Relaxed structures from a DFT study of an O vacancy near the interface of amorphous HfO2 on amorphous InGaZn4O7

They can include metastable forms and reference structures, such as a clean host or a free molecule. Learned potentials proposed many of the starting structures, and made any amorphous part.

A reaction's end (Ga11H2Hf40In11O156Zn44), relaxed in r2SCAN:
264
Lattice="11 0 0 0 11 0 0 0 26.5684" pbc="T T T"
O 4.375 8.595 0.132
O 10.943 7.109 0.557
O 2.938 6.462 0.652
In 1.483 2.511 0.833
O 6.754 8.954 0.927
O 9.706 9.486 0.886
Zn 0.14 10.782 1.048
Zn 7.331 7.098 1.118
O 6.166 5.538 1.319
Zn 5.899 1.776 1.431
O 1.288 4.468 1.465
Zn 2.85 8.353 1.451
O 1.849 9.951 1.464
O 5.162 10.963 1.528
In 7.975 10.495 1.595
O 10.86 1.571 2.014
Zn 4.418 6.013 1.966
Zn 3.314 0.043 2.14
Zn 10.162 7.923 2.183
O 7.801 1.431 2.308
O 2.631 1.85 2.459
Zn 5.521 9.13 2.522
O 5.411 3.22 2.591
O 8.898 4.119 2.667
Zn 6.924 4.356 2.695
Ga 9.299 2.355 2.763
O 8.418 7.25 2.783
O 4.22 7.79 2.876
Zn 1.47 5.167 3.209
O 3.452 5.4 3.596
O 7.034 9.949 3.586
Zn 0.986 1.83 3.699
In 3.737 3.2 3.733
O 0.114 6.502 3.65
O 10.252 9.167 3.914
O 3.979 10.576 4
In 9.043 5.703 4.113
Zn 5.774 0.219 4.399
O 1.717 3.51 4.426
O 9.955 1.873 4.505
Zn 8.201 8.689 4.455
O 7.092 4.878 4.621
Ga 3.598 7.023 4.612
O 2.184 8.356 4.56
Zn 10.137 10.939 4.708
Ga 0.403 7.951 4.767
O 5.029 2.053 5.036
O 1.266 0.294 5.073
Ga 2.733 10.028 5.163
Zn 6.371 3.354 5.469
O 8.274 7.196 5.666
O 5.038 7.373 5.711
Zn 1.045 4.682 5.892
O 10.046 4.952 5.852
Zn 9.558 3.057 6.095
Zn 6.522 6.144 6.083
O 8.879 10.393 6.086
O 2.378 6.093 6.197
O 5.984 10.827 6.4
Ga 1.19 1.346 6.624
O 0.1 7.945 6.579
O 7.764 2.415 6.727
Zn 4.681 1.315 6.778
Zn 5.31 8.95 6.818
Ga 7.67 0.496 6.922
O 0.463 2.99 6.91
O 5.351 4.491 6.868
O 3.266 9.485 6.886
In 9.466 6.57 7.308
Zn 10.175 9.569 7.345
O 2.858 1.125 7.38
Zn 3.722 5.335 7.423
Zn 2.014 7.693 7.531
O 0.108 0.288 7.686
O 7.625 5.54 7.965
In 6.578 3.675 8.424
O 6.276 8.348 8.415
O 5.225 2.031 8.524
Ga 2.676 10.471 8.478
O 7.695 0.267 8.735
Zn 0.648 3.894 8.692
O 10.707 5.588 8.699
O 3.512 6.904 8.724
O 9.378 8.397 8.734
O 2.601 4.173 8.876
O 1.482 9.097 8.877
Zn 3.315 2.391 9.207
Ga 0.244 0.935 9.415
Zn 5.765 0.521 9.588
In 6.748 6.509 9.596
O 4.198 10.265 9.622
Zn 4.575 8.326 9.669
O 2.049 0.827 9.806
O 10.654 2.607 9.769
In 7.709 9.361 9.832
O 5.369 4.94 10.043
In 10.91 8.95 10.27
Zn 8.277 1.361 10.4
O 7.368 3.135 10.411
In 3.312 5.578 10.38
Ga 10.299 5.942 10.428
O 10.098 10.903 10.36
O 8.459 6.121 10.857
O 6.258 8.064 10.938
O 6.918 0.019 11.09
O 4.027 2.189 11.07
O 0.553 7.13 11.056
Zn 5.564 3.394 11.373
In 3.355 0.072 11.532
O 3.771 7.371 11.532
O 9.011 8.88 11.509
Zn 8.467 4.275 11.594
Zn 10.744 2.641 11.718
O 10.496 4.579 11.674
O 1.574 9.966 11.948
O 2.479 4.76 12.128
Zn 2.082 8.124 12.055
O 9.083 1.593 12.257
Zn 9.495 10.639 12.26
Zn 2.702 2.743 12.436
Zn 8.313 7.391 12.521
Ga 5.198 8.031 12.588
O 4.758 9.843 12.615
Zn 0.723 5.536 12.943
Zn 6.451 10.799 12.949
O 0.954 1.958 13.009
O 5.183 4.026 13.216
O 6.557 7.016 13.409
O 3.644 1.002 13.476
O 8.286 4.073 13.531
O 1.512 7.241 13.657
Zn 1.069 10.913 13.713
O 6.502 1.631 13.769
Ga 8.243 2.23 13.82
Zn 3.522 5.007 13.813
O 9.567 6.635 13.864
O 10.25 9.958 13.897
Zn 6.564 5.089 13.951
H 0.376 4.67 14.328
Zn 10.775 8.088 14.282
O 7.214 9.584 14.291
O 2.899 3.221 14.448
O 4.539 8.17 14.602
Zn 4.096 10.299 14.575
Hf 4.773 2.248 14.698
O 2.213 9.789 14.919
Hf 1.027 2.725 15.032
O 9.26 1.417 15.103
Hf 9.293 5.189 15.301
Hf 2.6 7.743 15.358
Hf 8.796 10.287 15.413
O 3.08 5.785 15.516
Hf 6.566 7.842 15.517
O 0.98 0.906 15.619
O 7.332 5.891 15.591
H 10.359 3.519 15.687
O 4.792 0.685 16.006
O 5.03 3.777 16.07
O 0.666 7.832 16.085
O 8.057 3.721 16.154
O 8.488 8.316 16.155
O 7.608 0.421 16.633
O 10.333 9.93 16.639
O 1.755 3.367 16.824
Hf 1.368 10.271 16.888
O 9.815 5.945 17.047
O 5.417 6.57 16.984
O 5.872 9.105 16.976
Hf 8.779 2.115 17.149
O 2.945 8.758 17.138
Hf 3.346 4.645 17.196
Hf 6.59 4.708 17.36
Hf 10.187 7.943 17.472
Hf 5.86 0.062 17.673
O 1.954 0.714 18.094
O 10.184 3.479 18.181
Hf 4.496 7.92 18.163
O 10.144 0.984 18.268
O 7.28 2.81 18.318
O 3 6.254 18.398
Hf 0.874 2.299 18.534
O 4.892 4.275 18.522
O 0.531 9.23 18.602
O 7.68 5.807 18.709
O 8.847 8.634 18.942
O 4.702 9.881 18.956
O 7.406 0.193 19.099
O 5.085 1.501 19.21
O 2.298 3.815 19.214
Hf 9.543 5.114 19.211
O 0.181 6.67 19.21
Hf 9.291 10.615 19.569
O 5.625 7.427 19.833
Hf 4.176 3.24 20.107
Hf 1.785 5.664 20.123
Hf 7.179 1.991 20.307
Hf 7.661 7.709 20.301
Hf 1.098 8.849 20.434
O 0.595 2.009 20.523
O 8.582 3.667 20.45
O 2.39 10.361 20.611
Hf 4.359 10.982 20.56
O 2.673 7.55 20.721
O 8.953 1.145 20.829
O 10.898 4.66 20.797
O 8.93 6.4 20.967
O 10.832 10.357 21.027
O 5.879 3.406 21.128
O 3.33 1.687 21.185
O 3.532 4.965 21.23
O 8.319 9.519 21.296
O 6.13 0.54 21.469
Hf 9.966 2.759 21.59
Hf 4.684 7.351 21.68
Hf 1.569 0.783 21.871
O 4.705 9.429 21.871
O 10.943 7.944 22.039
O 6.696 7.973 22.171
O 1.376 5.877 22.348
Hf 10.17 5.894 22.508
O 5.743 5.867 22.645
O 7.845 2.518 22.71
Hf 6.581 10.03 22.716
O 1.674 3.141 22.905
Hf 9.899 9.852 22.861
O 10.807 1.131 22.97
Hf 6.524 4.048 22.993
O 1.525 9.705 22.994
O 10.272 3.927 23.247
Hf 2.884 4.583 23.157
O 3.579 7.309 23.378
Hf 1.544 7.673 23.438
O 8.254 5.464 23.476
O 4.596 3.454 23.634
O 8.278 10.861 23.569
O 2.401 0.931 23.782
O 8.852 8.228 23.769
Hf 7.094 7.07 24.103
O 5.709 0.584 24.254
Hf 0.477 2.457 24.512
O 10.959 6.716 24.485
O 6.059 8.888 24.511
Hf 7.742 1.481 24.664
O 2.444 5.66 24.843
O 10.738 9.698 24.78
Hf 4.057 1.851 24.866
Zn 9.099 4.132 24.938
O 7.15 3.551 25
Hf 1.816 10.409 25.008
O 9.517 2.078 25.158
O 5.589 6.099 25.259
O 2.123 8.394 25.267
O 2.363 2.92 25.533
Hf 3.897 7.141 25.471
Hf 9.842 8.092 25.651
O 3.641 0.009 25.795
O 10.953 4.104 25.758
O 8.174 7.007 25.919
O 0.813 0.881 26.052
Hf 5.543 10.165 26.079
O 7.266 0.372 26.331
Zn 5.881 4.384 26.284
O 5.06 2.596 26.405
Hf 1.079 5.64 26.4

A reaction's end (Ga11H2Hf40In11O156Zn44), relaxed in r2SCAN:
264
Lattice="11 0 0 0 11 0 0 0 26.5684" pbc="T T T"
O 4.376 8.606 0.14
O 10.935 7.108 0.553
O 2.937 6.466 0.671
In 1.473 2.502 0.851
O 6.764 8.963 0.916
O 9.711 9.49 0.876
Zn 7.342 7.106 1.122
Zn 0.149 10.777 1.064
O 6.176 5.546 1.315
Zn 5.905 1.787 1.425
O 1.275 4.464 1.477
Zn 2.858 8.358 1.467
O 1.863 9.96 1.47
O 5.17 10.974 1.525
In 7.985 10.505 1.586
O 10.862 1.564 2.028
Zn 4.43 6.014 1.972
Zn 3.326 0.052 2.154
Zn 10.167 7.924 2.183
O 7.805 1.438 2.313
O 2.633 1.854 2.476
Zn 5.539 9.136 2.52
O 5.408 3.241 2.569
O 8.912 4.124 2.674
Zn 6.936 4.365 2.695
Ga 9.305 2.358 2.778
O 8.427 7.253 2.787
O 4.238 7.796 2.877
Zn 1.481 5.174 3.216
O 3.461 5.413 3.607
O 0.126 6.513 3.644
O 7.058 9.95 3.576
Zn 0.993 1.841 3.721
In 3.749 3.211 3.735
O 10.269 9.179 3.908
O 4.008 10.581 4.003
In 9.059 5.711 4.125
Zn 5.81 0.247 4.369
O 1.733 3.525 4.437
O 9.975 1.883 4.515
Zn 8.222 8.696 4.469
O 7.108 4.883 4.616
Ga 3.624 7.038 4.614
O 2.201 8.36 4.563
Zn 10.153 10.945 4.721
Ga 0.415 7.961 4.763
O 5.048 2.064 5.024
O 1.286 0.299 5.094
Ga 2.757 10.033 5.163
Zn 6.389 3.364 5.475
O 8.3 7.199 5.677
O 5.074 7.386 5.696
Zn 1.071 4.695 5.911
O 10.075 4.97 5.865
Zn 9.587 3.076 6.109
Zn 6.553 6.15 6.091
O 8.909 10.398 6.103
O 2.409 6.107 6.235
O 6.041 10.846 6.366
Ga 1.201 1.358 6.643
O 0.112 7.94 6.571
O 7.796 2.43 6.726
Zn 5.398 8.99 6.724
Zn 4.702 1.289 6.757
Ga 7.709 0.513 6.948
O 0.485 3.007 6.92
O 5.39 4.522 6.863
O 3.33 9.494 6.871
In 9.498 6.58 7.343
O 2.875 1.129 7.393
Zn 3.737 5.297 7.443
Zn 10.224 9.582 7.362
Zn 2.013 7.674 7.539
O 0.099 0.333 7.711
O 7.668 5.527 7.968
O 6.381 8.343 8.329
In 6.618 3.661 8.41
O 5.277 2.028 8.461
Ga 2.697 10.466 8.452
Zn 0.69 3.902 8.71
O 9.411 8.416 8.736
O 7.739 0.297 8.759
O 2.658 4.137 8.813
O 10.706 5.566 8.758
O 3.514 6.897 8.814
O 1.468 9.118 8.799
Zn 3.358 2.363 9.19
Ga 0.266 0.952 9.45
Zn 4.661 8.354 9.407
In 6.794 6.467 9.602
O 4.22 10.241 9.58
Zn 5.703 0.643 9.734
O 2.071 0.784 9.834
O 10.728 2.631 9.829
In 7.706 9.378 9.777
O 5.404 4.895 10.016
In 10.955 8.965 10.282
Zn 8.3 1.366 10.423
O 7.402 3.127 10.409
In 3.344 5.498 10.405
O 10.133 10.907 10.4
Ga 10.355 5.898 10.518
O 6.05 7.987 10.836
O 8.475 6.123 10.889
O 4.218 1.985 10.967
O 0.575 7.153 11.006
O 6.926 0 11.11
Zn 5.596 3.366 11.365
O 8.933 8.884 11.486
In 3.327 10.919 11.508
Zn 8.453 4.265 11.637
Zn 10.821 2.661 11.785
O 10.443 4.571 11.801
O 2.437 4.444 11.935
O 1.592 9.742 11.916
O 3.701 6.86 12.109
Zn 2.006 7.855 12.181
Zn 9.398 10.642 12.238
O 9.102 1.625 12.308
Zn 2.819 2.581 12.353
Zn 8.307 7.391 12.517
Ga 5.157 7.932 12.536
O 4.72 9.723 12.587
O 1.048 1.765 12.94
Zn 6.364 10.808 12.948
O 5.129 3.981 13.177
O 3.754 0.951 13.412
O 6.55 7.043 13.401
Zn 0.308 5.207 13.541
O 8.181 4.134 13.579
Zn 3.36 5.089 13.569
Zn 1.043 10.807 13.632
O 6.561 1.626 13.821
O 1.346 7.056 13.807
Ga 8.284 2.297 13.874
Zn 6.445 5.115 13.912
O 9.52 6.643 13.907
O 10.187 9.964 13.874
Zn 10.737 8.113 14.325
O 7.137 9.611 14.295
O 2.909 3.166 14.386
Zn 4.073 10.274 14.588
Hf 4.8 2.261 14.68
O 4.509 8.213 14.734
Hf 1.103 2.628 14.932
O 2.188 9.707 14.85
O 9.377 1.61 15.203
Hf 9.123 5.314 15.397
O 3.134 5.752 15.436
Hf 2.573 7.706 15.386
Hf 8.733 10.345 15.363
O 1.002 0.815 15.545
Hf 6.47 7.891 15.519
O 7.2 5.912 15.598
O 4.745 0.688 16.005
O 5.032 3.762 16.071
O 8.462 8.368 16.089
O 8.124 3.767 16.242
O 0.627 7.977 16.169
O 7.524 0.508 16.51
O 10.226 10.036 16.631
O 1.78 3.233 16.75
Hf 1.304 10.252 16.848
H 0.963 5.214 16.952
O 5.386 6.597 17.03
O 5.876 9.136 17.006
Hf 3.306 4.636 17.138
O 9.708 6.066 17.138
Hf 8.697 2.083 17.247
O 2.882 8.759 17.175
H 1.198 5.851 17.26
Hf 6.529 4.721 17.405
Hf 10.063 8.072 17.465
Hf 5.826 0.091 17.655
O 1.907 0.685 18.064
O 10.224 3.546 18.053
Hf 4.453 7.925 18.195
O 10.126 1.055 18.307
O 7.209 2.884 18.355
O 3.041 6.257 18.404
Hf 0.871 2.292 18.505
O 4.832 4.272 18.503
O 0.295 9.403 18.652
O 7.628 5.8 18.769
O 8.708 8.673 18.913
O 7.486 0.316 18.984
O 4.703 9.895 18.956
O 5.06 1.493 19.206
O 2.279 3.82 19.162
Hf 9.514 5.109 19.21
O 0.277 6.85 19.317
Hf 9.336 10.609 19.576
O 5.604 7.443 19.85
Hf 4.151 3.225 20.092
Hf 1.816 5.675 20.115
Hf 7.18 1.99 20.333
Hf 7.629 7.697 20.309
O 8.626 3.636 20.394
Hf 1.036 8.772 20.384
O 0.614 1.995 20.515
O 2.366 10.311 20.568
Hf 4.327 10.968 20.554
O 10.917 4.672 20.742
O 2.701 7.566 20.697
O 8.961 1.125 20.853
O 8.956 6.41 20.942
O 5.861 3.416 21.107
O 10.85 10.343 21.062
O 3.304 1.666 21.185
O 3.521 4.953 21.21
O 8.324 9.519 21.283
O 6.137 0.511 21.424
Hf 10.002 2.739 21.575
Hf 4.662 7.386 21.689
Hf 1.559 0.714 21.855
O 4.678 9.448 21.903
O 10.932 7.975 22.062
O 6.685 7.991 22.176
O 1.373 5.912 22.335
Hf 10.184 5.897 22.49
O 5.721 5.88 22.633
O 7.811 2.526 22.668
Hf 6.564 10.042 22.727
O 1.685 3.213 22.947
Hf 9.866 9.863 22.861
O 10.81 1.144 22.953
Hf 6.508 4.065 22.979
O 1.6 9.717 23.015
O 10.266 3.937 23.21
Hf 2.905 4.638 23.159
O 8.248 5.484 23.445
O 3.555 7.281 23.385
Hf 1.527 7.7 23.455
O 4.595 3.468 23.632
O 8.259 10.883 23.562
O 2.352 0.972 23.793
O 8.822 8.257 23.783
Hf 7.086 7.075 24.107
O 5.704 0.585 24.231
Hf 0.505 2.454 24.505
O 10.94 6.719 24.476
O 6.041 8.889 24.514
Hf 7.729 1.504 24.658
O 10.751 9.682 24.753
Hf 4.045 1.868 24.86
Zn 9.112 4.14 24.908
O 2.437 5.66 24.869
O 7.159 3.575 24.976
Hf 1.821 10.417 25.019
O 9.517 2.087 25.116
O 5.578 6.103 25.255
O 2.119 8.396 25.286
Hf 3.886 7.146 25.487
O 2.375 2.91 25.577
Hf 9.836 8.093 25.648
O 10.959 4.103 25.74
O 3.647 0.018 25.78
O 8.171 6.998 25.915
O 0.799 0.877 26.057
Hf 5.544 10.172 26.077
O 7.268 0.387 26.321
Zn 5.892 4.394 26.279
O 5.092 2.594 26.38
Hf 1.073 5.632 26.414

A reaction's end (Ga11H2Hf40In11O156Zn44), relaxed in r2SCAN:
264
Lattice="11 0 0 0 11 0 0 0 26.5684" pbc="T T T"
O 4.375 8.595 0.133
O 10.943 7.109 0.557
O 2.938 6.462 0.652
In 1.482 2.511 0.833
O 6.755 8.953 0.927
O 9.706 9.486 0.886
Zn 0.141 10.781 1.049
Zn 7.331 7.098 1.118
O 6.166 5.538 1.319
Zn 5.899 1.775 1.431
O 1.286 4.468 1.466
Zn 2.85 8.353 1.452
O 1.848 9.95 1.467
O 5.162 10.963 1.528
In 7.975 10.495 1.594
O 10.86 1.571 2.014
Zn 4.418 6.012 1.967
Zn 3.314 0.043 2.141
Zn 10.162 7.923 2.183
O 7.801 1.431 2.308
O 2.63 1.85 2.458
Zn 5.521 9.13 2.522
O 5.41 3.219 2.591
O 8.898 4.119 2.667
Zn 6.923 4.356 2.695
Ga 9.299 2.354 2.763
O 8.418 7.249 2.783
O 4.22 7.789 2.877
Zn 1.47 5.167 3.21
O 3.452 5.399 3.596
O 7.034 9.948 3.586
Zn 0.985 1.829 3.699
In 3.737 3.199 3.733
O 0.113 6.502 3.65
O 10.252 9.167 3.914
O 3.979 10.577 4.001
In 9.043 5.703 4.113
Zn 5.773 0.218 4.399
O 1.717 3.509 4.427
O 9.954 1.873 4.505
Zn 8.201 8.688 4.454
O 7.091 4.877 4.621
Ga 3.598 7.022 4.612
O 2.184 8.355 4.561
Zn 10.136 10.938 4.708
Ga 0.403 7.951 4.767
O 5.029 2.052 5.036
O 1.266 0.294 5.073
Ga 2.733 10.027 5.163
Zn 6.371 3.354 5.469
O 8.274 7.196 5.666
O 5.037 7.372 5.712
Zn 1.044 4.681 5.893
O 10.045 4.951 5.853
Zn 9.558 3.056 6.096
Zn 6.522 6.144 6.083
O 8.879 10.393 6.087
O 2.377 6.092 6.197
O 5.984 10.827 6.401
Ga 1.189 1.345 6.624
O 0.1 7.945 6.579
O 7.763 2.414 6.728
Zn 4.68 1.314 6.778
Zn 5.309 8.95 6.819
Ga 7.669 0.495 6.922
O 0.463 2.989 6.91
O 5.351 4.49 6.868
O 3.266 9.484 6.887
In 9.466 6.569 7.308
Zn 10.174 9.569 7.345
O 2.857 1.124 7.381
Zn 3.722 5.335 7.423
Zn 2.014 7.693 7.531
O 0.108 0.287 7.686
O 7.625 5.539 7.966
In 6.577 3.674 8.424
O 6.276 8.348 8.415
O 5.225 2.031 8.524
Ga 2.675 10.47 8.478
O 7.695 0.267 8.736
Zn 0.647 3.893 8.692
O 10.706 5.588 8.699
O 3.512 6.903 8.724
O 9.377 8.396 8.735
O 2.6 4.172 8.876
O 1.482 9.096 8.877
Zn 3.315 2.39 9.207
Ga 0.244 0.934 9.415
Zn 5.764 0.52 9.588
In 6.748 6.508 9.597
O 4.197 10.264 9.622
Zn 4.575 8.326 9.671
O 2.049 0.826 9.806
O 10.654 2.606 9.77
In 7.709 9.36 9.832
O 5.369 4.939 10.043
In 10.909 8.949 10.27
Zn 8.276 1.361 10.4
O 7.367 3.135 10.411
In 3.312 5.577 10.38
Ga 10.298 5.941 10.429
O 10.098 10.902 10.36
O 8.458 6.12 10.858
O 6.258 8.063 10.939
O 6.918 0.018 11.091
O 4.026 2.188 11.07
O 0.552 7.129 11.058
Zn 5.564 3.393 11.373
In 3.355 0.071 11.532
O 3.771 7.37 11.533
O 9.011 8.879 11.509
Zn 8.466 4.275 11.594
Zn 10.744 2.64 11.718
O 10.495 4.578 11.675
O 1.573 9.966 11.948
O 2.478 4.759 12.128
Zn 2.081 8.124 12.055
O 9.083 1.593 12.257
Zn 9.494 10.638 12.26
Zn 2.702 2.742 12.436
Zn 8.312 7.391 12.522
Ga 5.198 8.031 12.588
O 4.757 9.843 12.615
Zn 0.722 5.536 12.943
Zn 6.45 10.799 12.95
O 0.953 1.957 13.01
O 5.183 4.026 13.216
O 6.557 7.015 13.409
O 3.644 1.001 13.476
O 8.286 4.073 13.531
O 1.512 7.241 13.657
Zn 1.069 10.913 13.713
O 6.502 1.631 13.769
Ga 8.242 2.23 13.82
Zn 3.521 5.007 13.813
O 9.567 6.635 13.864
O 10.249 9.957 13.897
Zn 6.563 5.088 13.952
H 0.375 4.668 14.327
Zn 10.775 8.089 14.283
O 7.213 9.584 14.291
O 2.898 3.221 14.448
O 4.539 8.171 14.603
Zn 4.096 10.299 14.576
Hf 4.773 2.248 14.698
O 2.212 9.788 14.919
Hf 1.026 2.724 15.032
O 9.26 1.417 15.103
Hf 9.293 5.189 15.302
Hf 2.6 7.743 15.359
Hf 8.795 10.287 15.412
O 3.08 5.785 15.516
Hf 6.566 7.841 15.517
O 0.98 0.906 15.619
O 7.332 5.89 15.591
H 10.359 3.519 15.688
O 4.792 0.685 16.006
O 5.03 3.776 16.07
O 0.666 7.831 16.086
O 8.057 3.721 16.155
O 8.488 8.316 16.155
O 7.607 0.422 16.632
O 10.333 9.929 16.638
O 1.755 3.367 16.824
Hf 1.367 10.271 16.888
O 9.815 5.945 17.048
O 5.416 6.57 16.984
O 5.872 9.105 16.976
Hf 8.779 2.115 17.15
O 2.944 8.758 17.139
Hf 3.347 4.645 17.196
Hf 6.59 4.708 17.361
Hf 10.186 7.943 17.472
Hf 5.86 0.062 17.673
O 1.954 0.715 18.094
O 10.184 3.479 18.182
Hf 4.496 7.92 18.164
O 10.144 0.983 18.267
O 7.28 2.81 18.318
O 3 6.254 18.398
Hf 0.874 2.299 18.534
O 4.892 4.275 18.522
O 0.529 9.232 18.603
O 7.68 5.807 18.709
O 8.846 8.634 18.942
O 4.703 9.881 18.956
O 7.406 0.194 19.098
O 5.085 1.5 19.21
O 2.298 3.815 19.214
Hf 9.543 5.114 19.212
O 0.181 6.672 19.211
Hf 9.292 10.615 19.568
O 5.625 7.427 19.833
Hf 4.176 3.239 20.107
Hf 1.785 5.664 20.123
Hf 7.179 1.991 20.307
Hf 7.661 7.709 20.301
Hf 1.097 8.847 20.433
O 0.595 2.009 20.523
O 8.582 3.668 20.451
O 2.39 10.36 20.61
Hf 4.359 10.982 20.56
O 2.674 7.55 20.72
O 8.954 1.145 20.828
O 10.899 4.66 20.797
O 8.93 6.4 20.967
O 10.832 10.356 21.027
O 5.879 3.405 21.128
O 3.329 1.687 21.185
O 3.533 4.965 21.23
O 8.32 9.519 21.296
O 6.13 0.539 21.469
Hf 9.966 2.759 21.59
Hf 4.684 7.351 21.68
Hf 1.569 0.782 21.87
O 4.704 9.429 21.872
O 10.943 7.944 22.039
O 6.695 7.974 22.171
O 1.376 5.878 22.347
Hf 10.17 5.894 22.508
O 5.743 5.867 22.645
O 7.845 2.517 22.71
Hf 6.58 10.03 22.717
O 1.675 3.142 22.905
Hf 9.899 9.851 22.861
O 10.807 1.131 22.97
Hf 6.525 4.048 22.993
O 1.526 9.705 22.994
O 10.271 3.927 23.247
Hf 2.885 4.584 23.157
O 3.579 7.307 23.378
Hf 1.544 7.673 23.438
O 8.254 5.464 23.476
O 4.597 3.454 23.634
O 8.277 10.861 23.569
O 2.4 0.932 23.782
O 8.852 8.228 23.769
Hf 7.094 7.07 24.103
O 5.709 0.584 24.253
Hf 0.478 2.457 24.512
O 10.959 6.716 24.485
O 6.059 8.888 24.511
Hf 7.742 1.481 24.664
O 2.444 5.66 24.844
O 10.738 9.697 24.779
Hf 4.057 1.851 24.866
Zn 9.099 4.131 24.938
O 7.15 3.551 25
Hf 1.816 10.409 25.007
O 9.518 2.078 25.158
O 5.589 6.099 25.259
O 2.123 8.395 25.267
O 2.364 2.92 25.534
Hf 3.897 7.141 25.471
Hf 9.842 8.091 25.651
O 3.641 0.008 25.794
O 10.954 4.104 25.758
O 8.174 7.007 25.919
O 0.813 0.88 26.052
Hf 5.542 10.165 26.079
O 7.266 0.372 26.331
Zn 5.881 4.384 26.284
O 5.061 2.596 26.405
Hf 1.079 5.64 26.4
